Relaxed crystal structures

Na2Li2AgCl5 (Immm), relaxed in r2SCAN+rVV10:
{"group": "Immm", "cell": {"a": 3.743, "b": 5.406, "c": 19.188}, "sites": [["Na", "4i", 0, 0, 0.3957], ["Li", "4i", 0, 0, 0.2041], ["Ag", "2a", 0, 0, 0], ["Cl", "2d", 0.5, 0, 0.5], ["Cl", "4j", 0.5, 0, 0.1086], ["Cl", "4j", 0.5, 0, 0.292]]}

LiAgBr2 (I-42d), relaxed in r2SCAN+rVV10:
{"group": "I-42d", "cell": {"a": 6.02, "c": 11.804}, "sites": [["Li", "4a", 0, 0, 0], ["Ag", "4b", 0, 0, 0.5], ["Br", "8d", 0.2225, 0.25, 0.125]]}

LiAgBr2 (P-4m2), relaxed in r2SCAN+rVV10:
{"group": "P-4m2", "cell": {"a": 4.239, "c": 5.99}, "sites": [["Li", "1a", 0, 0, 0], ["Ag", "1c", 0.5, 0.5, 0.5], ["Br", "2g", 0, 0.5, 0.2254]]}

LiAg3Br4 (P-43m), relaxed in r2SCAN+rVV10:
{"group": "P-43m", "cell": {"a": 6.088}, "sites": [["Li", "1a", 0, 0, 0], ["Ag", "3c", 0, 0.5, 0.5], ["Br", "4e", 0.2376, 0.2376, 0.2376]]}

LiAg2IBr2 (I-4m2), relaxed in r2SCAN+rVV10:
{"group": "I-4m2", "cell": {"a": 4.455, "c": 17.707}, "sites": [["Li", "2a", 0, 0, 0], ["Ag", "4e", 0, 0, 0.3463], ["Br", "4f", 0, 0.5, 0.0678], ["I", "2d", 0, 0.5, 0.75]]}

LiAgI2 (P-4m2), relaxed in r2SCAN+rVV10:
{"group": "P-4m2", "cell": {"a": 4.574, "c": 6.351}, "sites": [["Li", "1a", 0, 0, 0], ["Ag", "1c", 0.5, 0.5, 0.5], ["I", "2g", 0, 0.5, 0.2382]]}

LiAgBr2 (P-4m2), relaxed in r2SCAN:
{"group": "P-4m2", "cell": {"a": 4.273, "c": 6.049}, "sites": [["Li", "1a", 0, 0, 0], ["Ag", "1c", 0.5, 0.5, 0.5], ["Br", "2g", 0, 0.5, 0.2268]]}

LiAgI2 (I-42d), relaxed in r2SCAN:
{"group": "I-42d", "cell": {"a": 6.483, "c": 12.994}, "sites": [["Li", "4a", 0, 0, 0], ["Ag", "4b", 0, 0, 0.5], ["I", "8d", 0.2388, 0.25, 0.125]]}

LiAgBr2 (R-3m), relaxed in r2SCAN+rVV10:
{"group": "R-3m", "cell": {"a": 3.957, "c": 19.569}, "sites": [["Li", "3a", 0, 0, 0], ["Ag", "3b", 0, 0, 0.5], ["Br", "6c", 0, 0, 0.2552]]}

LiAgBr2 (I41/amd), relaxed in r2SCAN+rVV10:
{"group": "I4_1/amd", "origin": 1, "cell": {"a": 5.626, "c": 11.251}, "sites": [["Li", "4a", 0, 0, 0], ["Ag", "4b", 0, 0, 0.5], ["Br", "8e", 0, 0, 0.2393]]}

LiAgI2 (I41/amd), relaxed in r2SCAN+rVV10:
{"group": "I4_1/amd", "origin": 1, "cell": {"a": 6.028, "c": 12.09}, "sites": [["Li", "4a", 0, 0, 0], ["Ag", "4b", 0, 0, 0.5], ["I", "8e", 0, 0, 0.246]]}

LiAgI2 (Pna21), relaxed in r2SCAN+rVV10:
{"group": "Pna2_1", "cell": {"a": 7.873, "b": 9.066, "c": 7.435}, "sites": [["Ag", "4a", 0.0853, 0.1249, 0], ["Li", "4a", 0.4169, 0.1249, 0.4975], ["I", "4a", 0.0881, 0.1306, 0.3802], ["I", "4a", 0.4222, 0.1195, 0.8656]]}

LiAgI2 (P-4m2), relaxed in r2SCAN+rVV10:
{"group": "P-4m2", "cell": {"a": 4.555, "c": 12.828}, "sites": [["Li", "2g", 0, 0.5, 0.1207], ["Ag", "2g", 0, 0.5, 0.6299], ["I", "1a", 0, 0, 0], ["I", "2f", 0.5, 0.5, 0.2398], ["I", "1d", 0, 0, 0.5]]}

LiAgI2 (Pmc21), relaxed in r2SCAN+rVV10:
{"group": "Pmc2_1", "cell": {"a": 4.564, "b": 7.825, "c": 7.441}, "sites": [["Ag", "2a", 0, 0.329, 0], ["Li", "2b", 0.5, 0.8316, -0.0044], ["I", "2a", 0, 0.3275, 0.3795], ["I", "2b", 0.5, 0.8414, 0.3637]]}
